Relaxed surfaces of Pd16S7 (I-43m)

Miller indices refer to the conventional cell with roughly a = 8.9 Å. A slab's termination, or an adsorbate's site, needn't be the most stable one. Unless it was free, the lattice is the bulk crystal's, which may come from another functional.

A (111) slab with O added as an adsorbate (1 O, 64 Pd and 28 S atoms), relaxed in RPBE with the first 48 atoms held:
93
Lattice="12.9116 0 0 6.4558 11.1817 0 0 0 25.5707" pbc="T T F"
Pd 4.95 2.858 6.41
Pd 7.962 2.858 6.41
S 12.912 3.667 6.366
Pd 6.456 5.466 6.41
S 9.632 9.348 6.366
S 16.191 9.348 6.366
Pd 10.798 4.328 6.886
Pd 15.025 4.328 6.886
Pd 9.147 7.187 6.886
Pd 16.676 7.187 6.886
Pd 11.261 10.848 6.886
Pd 14.562 10.848 6.886
Pd 2.677 1.546 7.123
Pd 10.234 1.546 7.123
Pd 6.456 8.09 7.123
S 6.456 1.24 7.26
S 4.301 4.971 7.26
S 8.61 4.971 7.26
Pd 12.912 1.872 7.826
Pd 8.077 10.246 7.826
Pd 17.746 10.246 7.826
Pd 6.456 3.727 8.51
Pd 11.412 6.589 8.652
Pd 14.411 6.589 8.652
Pd 12.912 9.186 8.652
S 3.207 1.852 9.248
S 9.704 1.852 9.248
S 6.456 7.478 9.248
S 0 0 9.274
Pd 6.456 0.634 9.546
Pd 3.777 5.274 9.546
Pd 9.135 5.274 9.546
Pd 11.311 3.437 9.569
Pd 14.512 3.437 9.569
Pd 8.632 8.077 9.569
Pd 17.191 8.077 9.569
Pd 10.233 10.849 9.569
Pd 15.59 10.849 9.569
S 12.912 5.107 9.958
S 10.879 8.628 9.958
S 14.945 8.628 9.958
Pd 4.855 2.803 10.465
Pd 8.056 2.803 10.465
Pd 6.456 5.575 10.465
Pd 12.912 7.454 10.936
Pd 12.912 1.705 11.161
Pd 7.932 10.329 11.161
Pd 17.891 10.329 11.161
S 6.456 0.149 11.798
S 3.309 5.527 11.799
S 9.603 5.527 11.799
S 6.456 3.755 11.882
Pd 2.587 3.33 12.167
Pd 10.325 3.33 12.167
Pd 12.912 4.492 12.23
Pd 10.262 9.015 12.178
Pd 15.561 9.015 12.178
Pd 4.245 0.677 12.251
Pd 8.667 0.677 12.251
Pd 4.895 7.17 12.272
Pd 8.017 7.17 12.272
S 1.986 1.141 12.583
S 10.925 1.141 12.583
S 6.456 8.871 12.557
Pd 11.24 6.566 13.066
Pd 14.583 6.566 13.066
Pd 12.912 9.408 13.054
Pd 12.912 0.125 13.63
Pd 4.869 4.066 13.592
Pd 8.043 4.066 13.592
S 12.912 7.506 14.355
S 9.732 9.299 14.43
S 16.091 9.299 14.43
S 12.912 3.96 14.514
Pd 2.74 1.695 14.652
Pd 10.172 1.695 14.652
Pd 10.687 4.464 14.84
Pd 15.136 4.464 14.84
Pd 6.456 8.534 14.784
Pd 9.093 7.152 14.941
Pd 16.731 7.152 14.941
Pd 11.337 10.894 14.945
Pd 14.486 10.894 14.945
Pd 6.456 5.903 15.156
Pd 12.912 2.011 15.641
Pd 8.182 10.458 15.621
Pd 17.641 10.458 15.621
Pd 6.456 3.179 15.687
S 4.333 5.012 15.705
S 8.579 5.012 15.705
S 6.456 0.982 15.905
S 12.912 0.107 16.935
O 6.456 0.862 17.417

A (111) slab with O added as an adsorbate (1 O, 64 Pd and 28 S atoms), relaxed in RPBE with the first 48 atoms held:
93
Lattice="12.9116 0 0 6.4558 11.1817 0 0 0 25.5707" pbc="T T F"
Pd 4.95 2.858 6.41
Pd 7.962 2.858 6.41
S 12.912 3.667 6.366
Pd 6.456 5.466 6.41
S 9.632 9.348 6.366
S 16.191 9.348 6.366
Pd 10.798 4.328 6.886
Pd 15.025 4.328 6.886
Pd 9.147 7.187 6.886
Pd 16.676 7.187 6.886
Pd 11.261 10.848 6.886
Pd 14.562 10.848 6.886
Pd 2.677 1.546 7.123
Pd 10.234 1.546 7.123
Pd 6.456 8.09 7.123
S 6.456 1.24 7.26
S 4.301 4.971 7.26
S 8.61 4.971 7.26
Pd 12.912 1.872 7.826
Pd 8.077 10.246 7.826
Pd 17.746 10.246 7.826
Pd 6.456 3.727 8.51
Pd 11.412 6.589 8.652
Pd 14.411 6.589 8.652
Pd 12.912 9.186 8.652
S 3.207 1.852 9.248
S 9.704 1.852 9.248
S 6.456 7.478 9.248
S 0 0 9.274
Pd 6.456 0.634 9.546
Pd 3.777 5.274 9.546
Pd 9.135 5.274 9.546
Pd 11.311 3.437 9.569
Pd 14.512 3.437 9.569
Pd 8.632 8.077 9.569
Pd 17.191 8.077 9.569
Pd 10.233 10.849 9.569
Pd 15.59 10.849 9.569
S 12.912 5.107 9.958
S 10.879 8.628 9.958
S 14.945 8.628 9.958
Pd 4.855 2.803 10.465
Pd 8.056 2.803 10.465
Pd 6.456 5.575 10.465
Pd 12.912 7.454 10.936
Pd 12.912 1.705 11.161
Pd 7.932 10.329 11.161
Pd 17.891 10.329 11.161
S 6.473 0.116 11.786
S 9.573 5.514 11.807
S 3.286 5.565 11.762
S 6.425 3.747 11.88
Pd 4.257 0.643 12.242
Pd 2.589 3.334 12.182
Pd 10.209 3.321 12.242
Pd 12.895 4.427 12.209
Pd 8.024 7.191 12.235
Pd 4.882 7.275 12.182
Pd 10.288 8.973 12.212
Pd 15.542 8.979 12.207
Pd 8.676 0.665 12.263
S 2.002 1.122 12.573
S 10.928 1.143 12.56
S 6.493 8.902 12.563
Pd 11.242 6.503 13.066
Pd 14.554 6.508 13.085
Pd 12.907 9.373 13.059
Pd 4.822 4.674 13.346
Pd 6.484 11.176 13.633
S 12.894 7.467 14.365
S 13.019 3.893 14.485
S 16.098 9.147 14.472
S 9.892 9.226 14.512
Pd 10.392 1.431 14.726
Pd 2.635 1.483 14.714
Pd 6.481 8.188 14.707
Pd 10.734 4.293 14.833
Pd 8.082 2.88 14.928
Pd 15.253 4.353 14.887
Pd 9.081 7.024 14.924
Pd 16.772 6.969 14.898
Pd 14.564 10.835 14.855
Pd 11.393 10.994 14.881
Pd 5.042 2.751 15.325
Pd 6.622 5.478 15.317
Pd 12.964 1.925 15.62
Pd 8.16 10.199 15.615
Pd 17.751 10.176 15.637
S 6.641 1.162 15.749
S 8.774 4.908 15.805
S 4.38 4.921 15.91
S 0.042 -0.001 16.901
O 8.951 4.877 17.297

A (111) slab (64 Pd and 28 S atoms), relaxed in RPBE with the first 48 atoms held:
92
Lattice="12.9116 0 0 6.4558 11.1817 0 0 0 25.5707" pbc="T T F"
Pd 4.95 2.858 6.41
Pd 7.962 2.858 6.41
S 12.912 3.667 6.366
Pd 6.456 5.466 6.41
S 9.632 9.348 6.366
S 16.191 9.348 6.366
Pd 10.798 4.328 6.886
Pd 15.025 4.328 6.886
Pd 9.147 7.187 6.886
Pd 16.676 7.187 6.886
Pd 11.261 10.848 6.886
Pd 14.562 10.848 6.886
Pd 2.677 1.546 7.123
Pd 10.234 1.546 7.123
Pd 6.456 8.09 7.123
S 6.456 1.24 7.26
S 4.301 4.971 7.26
S 8.61 4.971 7.26
Pd 12.912 1.872 7.826
Pd 8.077 10.246 7.826
Pd 17.746 10.246 7.826
Pd 6.456 3.727 8.51
Pd 11.412 6.589 8.652
Pd 14.411 6.589 8.652
Pd 12.912 9.186 8.652
S 3.207 1.852 9.248
S 9.704 1.852 9.248
S 6.456 7.478 9.248
S 0 0 9.274
Pd 6.456 0.634 9.546
Pd 3.777 5.274 9.546
Pd 9.135 5.274 9.546
Pd 11.311 3.437 9.569
Pd 14.512 3.437 9.569
Pd 8.632 8.077 9.569
Pd 17.191 8.077 9.569
Pd 10.233 10.849 9.569
Pd 15.59 10.849 9.569
S 12.912 5.107 9.958
S 10.879 8.628 9.958
S 14.945 8.628 9.958
Pd 4.855 2.803 10.465
Pd 8.056 2.803 10.465
Pd 6.456 5.575 10.465
Pd 12.912 7.454 10.936
Pd 12.912 1.705 11.161
Pd 7.932 10.329 11.161
Pd 17.891 10.329 11.161
S 6.472 0.113 11.786
S 9.597 5.518 11.787
S 3.281 5.562 11.765
S 6.416 3.75 11.88
Pd 4.255 0.637 12.24
Pd 2.599 3.326 12.181
Pd 12.905 4.416 12.208
Pd 8.035 7.175 12.244
Pd 4.879 7.268 12.182
Pd 10.282 8.974 12.206
Pd 15.541 8.98 12.207
Pd 8.677 0.67 12.258
Pd 10.216 3.329 12.255
S 2.003 1.119 12.579
S 10.927 1.142 12.561
S 6.495 8.887 12.578
Pd 11.254 6.502 13.062
Pd 14.549 6.512 13.087
Pd 12.908 9.368 13.062
Pd 4.814 4.673 13.367
Pd 6.471 11.174 13.611
S 12.893 7.468 14.375
S 13.012 3.859 14.476
S 9.844 9.24 14.488
S 16.087 9.159 14.471
Pd 10.413 1.441 14.732
Pd 2.656 1.491 14.715
Pd 6.503 8.147 14.716
Pd 10.769 4.305 14.84
Pd 14.569 10.868 14.84
Pd 15.238 4.363 14.882
Pd 9.133 7.044 14.896
Pd 16.767 6.983 14.883
Pd 11.387 10.958 14.894
Pd 8.088 2.803 15.082
Pd 5.037 2.752 15.377
Pd 6.586 5.456 15.375
Pd 12.985 1.908 15.625
Pd 8.142 10.218 15.61
Pd 17.756 10.163 15.626
S 6.607 1.126 15.786
S 8.781 4.928 15.795
S 4.357 4.934 15.918
S 6.481 11.169 16.922

A (111) slab (64 Pd and 28 S atoms), relaxed in RPBE with the first 44 atoms held:
92
Lattice="12.9116 0 0 6.4558 11.1817 0 0 0 25.5707" pbc="T T F"
S 0 0 6.097
Pd 6.456 3.727 6.966
Pd 12.912 1.88 7.444
Pd 8.084 10.242 7.444
Pd 17.739 10.242 7.444
S 6.456 1.43 7.801
S 4.466 4.876 7.801
S 8.446 4.876 7.801
Pd 2.631 1.519 8.334
Pd 10.281 1.519 8.334
Pd 10.654 4.354 8.262
Pd 15.169 4.354 8.262
Pd 9.097 7.05 8.262
Pd 16.726 7.05 8.262
Pd 6.456 8.144 8.334
Pd 11.355 10.96 8.262
Pd 14.468 10.96 8.262
S 12.912 3.836 8.584
S 12.912 7.454 8.591
S 9.777 9.264 8.584
S 16.046 9.264 8.584
Pd 4.979 2.875 9.274
Pd 7.932 2.875 9.274
Pd 6.456 5.432 9.274
Pd 0 0 9.499
Pd 11.311 6.531 9.97
Pd 14.512 6.531 9.97
Pd 12.912 9.302 9.97
S 2.033 1.174 10.477
S 10.879 1.174 10.477
S 6.456 8.834 10.477
Pd 4.279 0.623 10.867
Pd 8.632 0.623 10.867
Pd 2.679 3.395 10.867
Pd 10.233 3.395 10.867
Pd 12.912 4.361 10.889
Pd 4.855 7.164 10.867
Pd 8.056 7.164 10.867
Pd 10.233 9.001 10.889
Pd 15.59 9.001 10.889
S 6.456 3.727 11.161
S 6.456 0 11.307
S 3.228 5.591 11.307
S 9.684 5.591 11.307
Pd 12.904 1.693 11.919
Pd 7.916 10.339 11.91
Pd 17.897 10.342 11.919
Pd 12.902 7.46 12.129
Pd 8.119 2.767 12.5
Pd 4.824 2.836 12.581
Pd 6.412 5.586 12.581
S 12.89 5.16 13.13
S 10.893 8.62 13.124
S 14.888 8.62 13.13
Pd 6.434 0.692 13.506
Pd 11.33 3.47 13.522
Pd 14.451 3.472 13.532
Pd 3.723 5.305 13.532
Pd 9.074 5.264 13.506
Pd 8.651 8.092 13.509
Pd 17.13 8.113 13.532
Pd 10.229 10.825 13.509
Pd 15.571 10.816 13.522
S 9.749 1.826 13.776
S 3.157 1.851 13.78
S 6.431 7.522 13.78
S 6.472 11.173 13.935
Pd 11.368 6.593 14.418
Pd 12.886 9.222 14.418
Pd 6.625 3.63 14.509
Pd 14.378 6.608 14.48
Pd 12.855 1.901 15.316
Pd 8.14 10.209 15.303
Pd 17.693 10.28 15.316
S 6.382 1.394 15.763
S 8.439 4.958 15.763
S 4.062 5.109 15.846
Pd 2.633 1.538 15.909
Pd 10.156 1.591 15.94
Pd 6.441 8.133 15.909
Pd 14.86 4.298 16.235
Pd 10.644 4.382 16.179
Pd 9.113 7.148 16.17
Pd 16.62 7.345 16.235
Pd 11.277 10.897 16.17
Pd 14.438 10.954 16.179
Pd 4.826 2.994 16.508
Pd 6.276 5.506 16.508
S 9.743 9.284 16.697
Pd 7.897 2.895 16.812
S 12.732 3.7 16.769
S 16.073 9.488 16.769

A (111) slab with OH added as an adsorbate (1 H, 1 O, 64 Pd and 28 S atoms), relaxed in RPBE with the first 48 atoms held:
94
Lattice="12.9116 0 0 6.4558 11.1817 0 0 0 25.5707" pbc="T T F"
Pd 4.95 2.858 6.41
Pd 7.962 2.858 6.41
S 12.912 3.667 6.366
Pd 6.456 5.466 6.41
S 9.632 9.348 6.366
S 16.191 9.348 6.366
Pd 10.798 4.328 6.886
Pd 15.025 4.328 6.886
Pd 9.147 7.187 6.886
Pd 16.676 7.187 6.886
Pd 11.261 10.848 6.886
Pd 14.562 10.848 6.886
Pd 2.677 1.546 7.123
Pd 10.234 1.546 7.123
Pd 6.456 8.09 7.123
S 6.456 1.24 7.26
S 4.301 4.971 7.26
S 8.61 4.971 7.26
Pd 12.912 1.872 7.826
Pd 8.077 10.246 7.826
Pd 17.746 10.246 7.826
Pd 6.456 3.727 8.51
Pd 11.412 6.589 8.652
Pd 14.411 6.589 8.652
Pd 12.912 9.186 8.652
S 3.207 1.852 9.248
S 9.704 1.852 9.248
S 6.456 7.478 9.248
S 0 0 9.274
Pd 6.456 0.634 9.546
Pd 3.777 5.274 9.546
Pd 9.135 5.274 9.546
Pd 11.311 3.437 9.569
Pd 14.512 3.437 9.569
Pd 8.632 8.077 9.569
Pd 17.191 8.077 9.569
Pd 10.233 10.849 9.569
Pd 15.59 10.849 9.569
S 12.912 5.107 9.958
S 10.879 8.628 9.958
S 14.945 8.628 9.958
Pd 4.855 2.803 10.465
Pd 8.056 2.803 10.465
Pd 6.456 5.575 10.465
Pd 12.912 7.454 10.936
Pd 12.912 1.705 11.161
Pd 7.932 10.329 11.161
Pd 17.891 10.329 11.161
S 6.486 0.08 11.786
S 9.636 5.537 11.758
S 3.288 5.589 11.753
S 6.443 3.701 11.925
Pd 4.234 0.601 12.204
Pd 8.76 0.604 12.179
Pd 10.237 3.345 12.206
Pd 2.691 3.397 12.208
Pd 12.906 4.369 12.217
Pd 4.929 7.157 12.243
Pd 10.279 8.977 12.204
Pd 15.571 8.973 12.197
Pd 8.027 7.126 12.259
S 10.984 1.159 12.555
S 6.501 8.861 12.566
S 2.054 1.214 12.722
Pd 14.529 6.523 13.041
Pd 11.281 6.488 13.053
Pd 12.925 9.336 13.086
Pd 6.512 1.892 13.424
Pd 6.482 11.141 13.558
Pd 6.385 5.089 14.053
S 12.902 7.434 14.399
S 9.835 9.432 14.437
S 16.076 9.362 14.432
S 12.832 3.731 14.476
Pd 10.326 1.464 14.707
Pd 15.015 4.41 14.738
Pd 6.49 8.006 14.669
Pd 10.615 4.323 14.796
Pd 16.656 7.203 14.848
Pd 14.468 10.953 14.829
Pd 2.701 1.603 14.879
Pd 9.24 7.261 14.864
Pd 11.471 10.99 14.875
S 4.267 4.998 15.146
S 8.487 5.109 15.137
Pd 8.065 2.889 15.493
Pd 12.91 1.778 15.621
Pd 8.086 10.242 15.599
Pd 17.798 10.192 15.602
Pd 5.212 2.956 15.719
S 6.602 1.121 16.091
O 3.422 2.223 16.757
S 6.473 11.096 17.02
H 3.657 1.428 17.269

A (111) slab with OH added as an adsorbate (1 H, 1 O, 64 Pd and 28 S atoms), relaxed in RPBE with the first 44 atoms held:
94
Lattice="12.9116 0 0 6.4558 11.1817 0 0 0 25.5707" pbc="T T F"
S 0 0 6.097
Pd 6.456 3.727 6.966
Pd 12.912 1.88 7.444
Pd 8.084 10.242 7.444
Pd 17.739 10.242 7.444
S 6.456 1.43 7.801
S 4.466 4.876 7.801
S 8.446 4.876 7.801
Pd 2.631 1.519 8.334
Pd 10.281 1.519 8.334
Pd 10.654 4.354 8.262
Pd 15.169 4.354 8.262
Pd 9.097 7.05 8.262
Pd 16.726 7.05 8.262
Pd 6.456 8.144 8.334
Pd 11.355 10.96 8.262
Pd 14.468 10.96 8.262
S 12.912 3.836 8.584
S 12.912 7.454 8.591
S 9.777 9.264 8.584
S 16.046 9.264 8.584
Pd 4.979 2.875 9.274
Pd 7.932 2.875 9.274
Pd 6.456 5.432 9.274
Pd 0 0 9.499
Pd 11.311 6.531 9.97
Pd 14.512 6.531 9.97
Pd 12.912 9.302 9.97
S 2.033 1.174 10.477
S 10.879 1.174 10.477
S 6.456 8.834 10.477
Pd 4.279 0.623 10.867
Pd 8.632 0.623 10.867
Pd 2.679 3.395 10.867
Pd 10.233 3.395 10.867
Pd 12.912 4.361 10.889
Pd 4.855 7.164 10.867
Pd 8.056 7.164 10.867
Pd 10.233 9.001 10.889
Pd 15.59 9.001 10.889
S 6.456 3.727 11.161
S 6.456 0 11.307
S 3.228 5.591 11.307
S 9.684 5.591 11.307
Pd 12.909 1.701 11.824
Pd 7.901 10.324 11.955
Pd 17.927 10.321 11.955
Pd 12.913 7.433 12.111
Pd 6.454 5.664 12.495
Pd 4.905 2.74 12.623
Pd 8.01 2.743 12.62
S 12.905 5.045 13.12
S 10.926 8.539 13.119
S 14.907 8.527 13.123
Pd 6.47 0.505 13.538
Pd 11.325 3.366 13.497
Pd 14.484 3.368 13.501
Pd 3.828 5.171 13.505
Pd 9.089 5.181 13.504
Pd 8.678 8.036 13.475
Pd 17.156 8.038 13.484
Pd 10.226 10.724 13.54
Pd 15.604 10.713 13.545
S 9.71 1.748 13.78
S 3.194 1.753 13.779
S 6.462 7.549 13.836
S 6.446 11.019 13.988
Pd 11.413 6.475 14.376
Pd 14.406 6.462 14.379
Pd 12.921 9.085 14.48
Pd 6.478 4.057 14.609
Pd 12.893 1.822 15.261
Pd 8.045 9.979 15.39
Pd 17.777 9.988 15.409
S 4.371 4.694 15.762
S 8.5 4.755 15.769
S 6.505 0.846 15.855
Pd 2.609 1.357 15.881
Pd 10.258 1.379 15.895
Pd 10.726 4.2 16.127
Pd 15.052 4.183 16.142
Pd 9.198 6.949 16.082
Pd 16.62 6.896 16.082
Pd 6.456 7.657 16.052
Pd 11.156 10.653 16.233
Pd 14.701 10.591 16.251
Pd 4.993 2.53 16.409
Pd 7.899 2.593 16.49
S 12.885 3.659 16.675
S 16.22 9.01 16.82
S 9.65 9.057 16.778
Pd 6.305 5.175 17.093
O 6.471 7.14 18.103
H 5.616 7.376 18.502

A (111) slab (64 Pd and 28 S atoms), relaxed in RPBE with the first 48 atoms held:
92
Lattice="12.9116 0 0 6.4558 11.1817 0 0 0 25.5707" pbc="T T F"
Pd 4.95 2.858 6.41
Pd 7.962 2.858 6.41
S 12.912 3.667 6.366
Pd 6.456 5.466 6.41
S 9.632 9.348 6.366
S 16.191 9.348 6.366
Pd 10.798 4.328 6.886
Pd 15.025 4.328 6.886
Pd 9.147 7.187 6.886
Pd 16.676 7.187 6.886
Pd 11.261 10.848 6.886
Pd 14.562 10.848 6.886
Pd 2.677 1.546 7.123
Pd 10.234 1.546 7.123
Pd 6.456 8.09 7.123
S 6.456 1.24 7.26
S 4.301 4.971 7.26
S 8.61 4.971 7.26
Pd 12.912 1.872 7.826
Pd 8.077 10.246 7.826
Pd 17.746 10.246 7.826
Pd 6.456 3.727 8.51
Pd 11.412 6.589 8.652
Pd 14.411 6.589 8.652
Pd 12.912 9.186 8.652
S 3.207 1.852 9.248
S 9.704 1.852 9.248
S 6.456 7.478 9.248
S 0 0 9.274
Pd 6.456 0.634 9.546
Pd 3.777 5.274 9.546
Pd 9.135 5.274 9.546
Pd 11.311 3.437 9.569
Pd 14.512 3.437 9.569
Pd 8.632 8.077 9.569
Pd 17.191 8.077 9.569
Pd 10.233 10.849 9.569
Pd 15.59 10.849 9.569
S 12.912 5.107 9.958
S 10.879 8.628 9.958
S 14.945 8.628 9.958
Pd 4.855 2.803 10.465
Pd 8.056 2.803 10.465
Pd 6.456 5.575 10.465
Pd 12.912 7.454 10.936
Pd 12.912 1.705 11.161
Pd 7.932 10.329 11.161
Pd 17.891 10.329 11.161
S 6.451 0.055 11.773
S 3.281 5.544 11.765
S 9.631 5.536 11.765
S 6.455 3.713 11.922
Pd 4.181 0.586 12.191
Pd 8.722 0.585 12.192
Pd 2.672 3.347 12.212
Pd 10.239 3.339 12.209
Pd 12.908 4.375 12.217
Pd 4.903 7.133 12.249
Pd 10.271 8.958 12.205
Pd 15.553 8.961 12.206
Pd 8.01 7.125 12.253
S 10.941 1.147 12.581
S 1.965 1.158 12.585
S 6.461 8.843 12.576
Pd 11.288 6.485 13.057
Pd 14.534 6.492 13.059
Pd 12.909 9.332 13.103
Pd 6.454 1.855 13.372
Pd 6.46 11.131 13.564
Pd 6.436 5.152 14.019
S 12.91 7.422 14.406
S 9.827 9.402 14.445
S 16.01 9.384 14.448
S 12.881 3.761 14.484
Pd 2.637 1.511 14.727
Pd 10.28 1.483 14.726
Pd 6.464 8.011 14.682
Pd 10.641 4.328 14.804
Pd 15.114 4.348 14.8
Pd 9.213 7.228 14.84
Pd 16.629 7.216 14.842
Pd 11.413 11.017 14.895
Pd 14.414 10.99 14.891
S 4.344 5.038 15.212
S 8.51 5.073 15.22
Pd 5.006 2.862 15.501
Pd 7.941 2.866 15.482
Pd 12.903 1.801 15.606
Pd 8.078 10.214 15.602
Pd 17.759 10.205 15.604
S 6.476 1.137 16.127
S 6.463 11.111 16.993

A (111) slab (64 Pd and 28 S atoms), relaxed in RPBE with the first 44 atoms held:
92
Lattice="12.9116 0 0 6.4558 11.1817 0 0 0 25.5707" pbc="T T F"
S 0 0 6.097
Pd 6.456 3.727 6.966
Pd 12.912 1.88 7.444
Pd 8.084 10.242 7.444
Pd 17.739 10.242 7.444
S 6.456 1.43 7.801
S 4.466 4.876 7.801
S 8.446 4.876 7.801
Pd 2.631 1.519 8.334
Pd 10.281 1.519 8.334
Pd 10.654 4.354 8.262
Pd 15.169 4.354 8.262
Pd 9.097 7.05 8.262
Pd 16.726 7.05 8.262
Pd 6.456 8.144 8.334
Pd 11.355 10.96 8.262
Pd 14.468 10.96 8.262
S 12.912 3.836 8.584
S 12.912 7.454 8.591
S 9.777 9.264 8.584
S 16.046 9.264 8.584
Pd 4.979 2.875 9.274
Pd 7.932 2.875 9.274
Pd 6.456 5.432 9.274
Pd 0 0 9.499
Pd 11.311 6.531 9.97
Pd 14.512 6.531 9.97
Pd 12.912 9.302 9.97
S 2.033 1.174 10.477
S 10.879 1.174 10.477
S 6.456 8.834 10.477
Pd 4.279 0.623 10.867
Pd 8.632 0.623 10.867
Pd 2.679 3.395 10.867
Pd 10.233 3.395 10.867
Pd 12.912 4.361 10.889
Pd 4.855 7.164 10.867
Pd 8.056 7.164 10.867
Pd 10.233 9.001 10.889
Pd 15.59 9.001 10.889
S 6.456 3.727 11.161
S 6.456 0 11.307
S 3.228 5.591 11.307
S 9.684 5.591 11.307
Pd 12.879 1.69 11.908
Pd 7.903 10.31 11.908
Pd 17.873 10.319 11.911
Pd 12.901 7.448 12.126
Pd 4.883 2.82 12.627
Pd 7.998 2.807 12.658
Pd 6.428 5.525 12.655
S 12.86 5.098 13.138
S 10.846 8.589 13.138
S 14.879 8.59 13.123
Pd 9.248 5.34 13.444
Pd 6.403 0.555 13.54
Pd 11.27 3.423 13.526
Pd 14.442 3.423 13.54
Pd 3.68 5.268 13.541
Pd 8.599 8.05 13.525
Pd 17.117 8.074 13.523
Pd 10.185 10.796 13.541
Pd 15.55 10.787 13.524
S 9.658 1.805 13.834
S 6.393 7.463 13.831
S 19.311 11.148 13.802
S 3.212 1.855 13.9
Pd 14.316 6.547 14.464
Pd 11.399 6.584 14.5
Pd 12.829 9.126 14.463
Pd 7.396 4.277 14.984
Pd 12.748 1.793 15.261
Pd 7.926 10.141 15.265
Pd 17.737 10.24 15.312
Pd 5.006 2.894 15.47
S 6.162 0.864 15.878
S 3.825 4.907 15.881
Pd 2.554 1.473 15.996
Pd 9.996 1.602 16.012
Pd 10.353 4.374 16.035
Pd 8.964 6.785 16.036
Pd 6.383 7.852 16.01
Pd 14.531 4.257 16.197
Pd 16.561 7.22 16.163
Pd 10.956 10.458 16.197
Pd 14.533 10.736 16.164
S 12.4 3.553 16.713
S 9.281 8.966 16.716
S 16.221 9.367 16.812
Pd 7.503 2.453 17.004
Pd 5.87 5.271 17.01
S 8.159 4.714 17.147
